Relaxed point defects in SrBa3O4 (Pm-3m)

Each is one defect in a periodic cell, named by the atoms that it adds and removes. Nearby atoms may have rearranged, and its site needn't be the most stable one. Unless it was free, the lattice is the bulk crystal's, which may come from another functional.

One O vacancy (Ba18O23Sr6, charge +2), relaxed in r2SCAN:
47
Lattice="-5.462 -5.462 5.462 -5.462 5.462 5.462 -5.462 0 -10.924" pbc="T T T"
O -5.385 0.028 -8.356
O -8.241 -2.712 -8.018
Ba -8.218 -2.716 -5.506
O -8.037 -0.026 -5.47
O -10.919 2.616 -5.465
Ba -8.249 2.747 -5.456
Sr -10.953 -5.403 -5.376
O -10.886 -2.81 -5.433
Sr -10.964 0.018 -5.378
Sr -5.51 0.038 -5.423
O -10.843 -0.044 -2.89
O -5.48 -0.033 -2.914
O -13.649 -2.712 -2.689
Ba -11.116 -2.719 -2.687
Ba -2.717 0.013 -2.683
Ba -8.2 0.203 -2.731
Ba -11.004 2.749 -2.687
Ba -5.471 2.747 -2.686
O -8.238 2.767 -2.687
O -8.079 -0.045 -0.104
O -10.887 -2.83 -0.044
O -5.489 -2.812 -0.043
O -13.507 0.015 -0.008
Sr -10.966 0.04 0.039
Sr -5.56 0.015 0.023
O -2.512 -0.009 -0.027
O -10.927 2.635 0.005
O -5.479 2.602 -0.021
Ba -8.218 2.754 0.082
Ba -8.236 -2.719 0.181
O -5.453 -0.012 2.5
O -10.934 0.02 2.555
O -8.248 -2.713 2.707
Ba -13.657 -0.14 2.734
Ba -2.782 0.019 2.723
Ba -5.513 -2.72 2.798
Ba -8.179 0.027 2.776
Ba -10.851 2.745 2.765
Ba -5.515 2.739 2.78
O -8.334 2.751 2.806
O -13.517 0.029 5.37
O -8.006 -0.009 5.433
Ba -8.27 -2.722 5.493
Sr -11.006 0.067 5.485
Ba -8.231 2.746 5.546
O -10.91 -0.012 7.958
Ba -8.237 0.022 8.186

One Ba vacancy (Ba17O24Sr6, charge -2), loosely relaxed in r2SCAN:
47
Lattice="-5.462 -5.462 5.462 -5.462 5.462 5.462 -5.462 0 -10.924" pbc="T T T"
O -5.444 -0.096 -8.167
Ba -8.178 0.105 -8.169
O -7.975 -0.004 -5.465
Sr -5.492 0.24 -5.546
Ba -8.216 2.742 -5.497
Ba -8.213 -2.688 -5.432
O -10.903 2.394 -5.431
Sr -10.908 -5.146 -5.193
Sr -11.006 -0.108 -5.227
Ba -8.264 -0.051 -2.762
O -7.964 -2.7 -2.742
Ba -13.665 -0.058 -2.705
O -5.419 0.015 -2.727
O -10.941 0.113 -2.706
Ba -2.699 0.065 -2.71
Ba -10.955 2.74 -2.729
O -8.204 2.755 -2.716
Ba -5.504 2.754 -2.684
O -5.441 -2.811 -0.055
Ba -8.311 -2.695 -0.106
Sr -11.004 -0.061 -0.133
O -13.634 0.005 0.012
O -8.099 -0.011 -0.026
Sr -5.581 0.029 -0.029
O -2.398 0.011 0.012
O -10.919 2.456 -0.035
O -5.482 2.582 0.014
Ba -8.257 2.75 -0.024
O -10.947 -2.754 0.182
O -5.44 -0.023 2.429
O -8.224 -2.699 2.727
Ba -5.484 -2.699 2.688
O -2.785 -2.702 2.734
Ba -8.195 -0.014 2.743
Ba -13.687 0.104 2.727
Ba -10.879 2.752 2.669
O -8.22 2.756 2.739
O -3.018 2.756 2.741
O -10.896 -0.013 2.833
Ba -5.558 2.726 2.798
O -5.447 -2.727 5.295
Sr -11.003 0.086 5.439
O -13.59 0.021 5.458
O -8.016 -0.024 5.461
Ba -8.185 2.756 5.503
Ba -8.226 -2.716 5.555
O -10.902 0.013 7.913

One Sr vacancy (Ba18O24Sr5, charge -2), relaxed in r2SCAN:
47
Lattice="-5.462 -5.462 5.462 -5.462 5.462 5.462 -5.462 0 -10.924" pbc="T T T"
O -5.461 0.003 -7.807
Ba -8.239 -2.8 -5.475
O -8.122 0.001 -5.461
Ba -8.241 2.804 -5.474
Sr -5.49 -0.007 -5.413
Ba -10.93 -2.8 -2.785
Ba -8.216 -0.003 -2.753
Ba -10.931 2.805 -2.785
O -8.195 -2.737 -2.743
Ba -13.677 -0.004 -2.705
O -10.919 0.003 -2.673
O -5.468 0.002 -2.736
Ba -2.669 -0.005 -2.675
O -8.195 2.732 -2.743
O -8.191 -5.46 -0.003
Ba -8.188 -2.765 -0.003
O -10.912 -2.739 0.004
O -5.464 -2.739 -0.012
O -13.261 0.001 -0.007
Sr -10.868 -0.007 -0.035
O -8.189 0.002 -0.004
Sr -5.51 -0.005 0.027
O -3.117 0.002 -0.002
O -10.911 2.731 0.004
O -5.466 2.731 -0.013
Ba -8.188 2.77 -0.004
Ba -10.919 -2.728 2.726
O -8.183 -2.738 2.732
Ba -13.705 -0.004 2.669
O -10.912 0.002 2.728
Ba -8.163 -0.003 2.746
O -5.461 0.002 2.661
Ba -2.701 -0.004 2.701
Ba -10.919 2.733 2.728
O -8.183 2.732 2.73
Ba -5.447 -2.8 2.776
Ba -5.448 2.803 2.777
Sr -10.887 -0.005 5.405
Ba -8.139 -2.802 5.47
O -5.458 -2.421 5.457
O -8.253 0.002 5.454
Sr -5.461 -0.001 5.46
O -5.457 2.42 5.457
Ba -8.136 2.805 5.467
O -10.918 0.001 7.799
O -8.19 -2.733 8.189
O -8.19 2.728 8.187

One interstitial O atom (Ba18O25Sr6, charge -2), loosely relaxed in r2SCAN:
49
Lattice="-5.462 -5.462 5.462 -5.462 5.462 5.462 -5.462 0 -10.924" pbc="T T T"
Ba -8.18 -0.027 -8.14
O -5.612 -0.181 -7.596
Ba -8.289 -2.843 -5.46
Ba -8.143 2.777 -5.484
O -8.201 0.022 -5.381
Sr -10.787 0.174 -5.353
Sr -5.535 0.02 -5.312
O -9.93 -4.412 -4.479
Ba -10.913 -2.833 -2.844
O -10.833 0.029 -2.764
Ba -2.786 0.01 -2.766
O -8.105 -2.646 -2.652
Ba -13.589 -0.024 -2.706
Ba -8.16 -0.007 -2.708
O -8.207 2.74 -2.732
Ba -10.942 2.768 -2.671
O -5.425 0.014 -2.588
O -13.035 -0.177 -0.147
Ba -8.201 -2.76 -0.021
O -5.464 -2.65 0.004
Sr -10.753 0.016 -0.026
Sr -5.456 -0.038 0
O -2.746 0.013 0.014
Ba -8.2 2.785 -0.025
O -5.476 2.862 -0.013
O -10.869 -2.897 0.053
O -8.043 0.019 0.053
O -10.871 2.57 0.06
O -5.417 0.061 2.541
Ba -13.788 0.02 2.608
Ba -10.954 -2.657 2.73
O -8.217 -2.741 2.729
Ba -10.945 2.681 2.717
O -8.168 2.747 2.747
Ba -5.458 2.693 2.656
O -2.755 2.699 2.715
Ba -5.463 -2.705 2.76
O -10.832 0.015 2.817
Ba -8.115 -0.02 2.78
Sr -5.738 5.21 5.181
O -5.683 -2.076 5.263
Sr -10.951 0.004 5.448
Ba -8.177 -2.696 5.45
O -13.567 0.012 5.519
O -8.409 0.065 5.496
Ba -8.268 2.688 5.466
O -5.477 2.763 5.462
O -10.918 0.013 8.177
O -8.21 2.696 8.167

One interstitial Ba atom (Ba19O24Sr6, charge +2), relaxed in r2SCAN:
49
Lattice="-5.462 -5.462 5.462 -5.462 5.462 5.462 -5.462 0 -10.924" pbc="T T T"
Ba -8.062 -0.05 -8.207
O -8.162 -2.744 -8.022
O -5.397 0.088 -8.022
O -8.255 0.11 -5.531
Sr -5.436 0.097 -5.49
O -10.834 -2.477 -5.358
Ba -8.115 2.768 -5.353
Ba -7.954 -2.503 -5.347
Sr -10.769 0.052 -5.337
Ba -10.357 -4.932 -4.969
Ba -3.081 0.391 -2.994
O -10.936 0.116 -2.877
O -5.555 0.001 -2.819
O -13.509 -2.748 -2.667
O -8.189 -2.722 -2.714
Ba -8.148 0.116 -2.677
Ba -10.822 2.774 -2.657
O -8.167 2.821 -2.663
Ba -13.604 -0.038 -2.604
Ba -10.84 -2.503 -2.476
O -2.885 0.023 -0.054
O -5.467 -2.784 0.048
Ba -8.114 -2.56 0.037
Sr -5.381 -0.062 -0.034
O -13.394 0.061 0.043
O -8.294 0.056 -0.021
O -5.412 2.695 0.01
O -10.838 -2.87 0.146
Sr -10.846 0.193 0.122
O -10.804 2.764 0.052
Ba -8.11 2.759 0.14
O -5.433 -0.091 2.452
O -10.839 0.086 2.595
Ba -5.118 2.389 2.563
Ba -10.934 -2.56 2.812
O -8.129 -2.576 2.806
Ba -8.149 0.075 2.787
Ba -10.79 2.781 2.843
Ba -5.436 -2.685 2.867
Ba -13.454 0.085 2.93
O -8.038 2.898 2.91
Sr -6.722 4.287 4.215
O -5.481 2.691 5.435
Ba -8.072 -2.681 5.508
O -8.434 -0.08 5.485
O -13.62 0.012 5.482
Sr -10.949 -0.079 5.646
Ba -8.385 2.398 5.819
O -10.92 0.027 8.113

One interstitial Sr atom (Ba18O24Sr7, charge +2), relaxed in r2SCAN:
49
Lattice="-5.462 -5.462 5.462 -5.462 5.462 5.462 -5.462 0 -10.924" pbc="T T T"
O -8.134 -2.671 -8.214
O -5.484 0.027 -8.033
Ba -7.889 -2.39 -5.665
Sr -10.873 0.016 -5.478
O -8.302 0.11 -5.489
Sr -5.444 0.174 -5.545
O -10.878 -2.801 -5.449
O -3.016 0.048 -5.407
Ba -8.252 2.781 -5.393
Sr -9.646 -4.315 -4.157
O -10.976 0.128 -3.025
O -8.301 -2.91 -2.853
Ba -2.836 -0.051 -2.875
Ba -10.841 2.757 -2.761
O -13.617 -2.667 -2.718
Ba -5.447 -2.718 -2.725
Ba -8.2 -0.006 -2.712
Ba -13.688 0.095 -2.668
O -8.154 2.65 -2.714
Ba -5.333 2.622 -2.69
O -5.547 -0.035 -2.566
Ba -11.086 -2.317 -2.403
O -2.867 -0.026 -0.063
Ba -8.148 -2.709 -0.008
O -5.477 -2.694 -0.005
Sr -5.365 -0.131 -0.023
O -13.484 0.031 0.033
O -8.442 -0.041 -0.013
O -10.85 2.699 0.015
O -5.485 2.928 -0.034
O -10.955 -2.711 0.108
Ba -8.164 2.589 0.079
Sr -10.931 0.09 0.253
O -5.441 -0.03 2.634
Ba -5.406 2.627 2.618
O -8.105 -2.776 2.737
Ba -5.418 -2.721 2.738
Ba -8.148 -0.058 2.732
Ba -2.699 0.087 2.656
O -10.811 0.031 2.804
O -8.135 2.726 2.782
Ba -13.266 -0.299 3.159
Sr -5.971 5.144 4.956
O -5.509 2.819 5.377
Ba -8.112 -2.711 5.473
Sr -10.733 -0.043 5.548
O -8.267 -0.044 5.478
Ba -8.227 2.6 5.462
O -10.975 -0.037 8.098
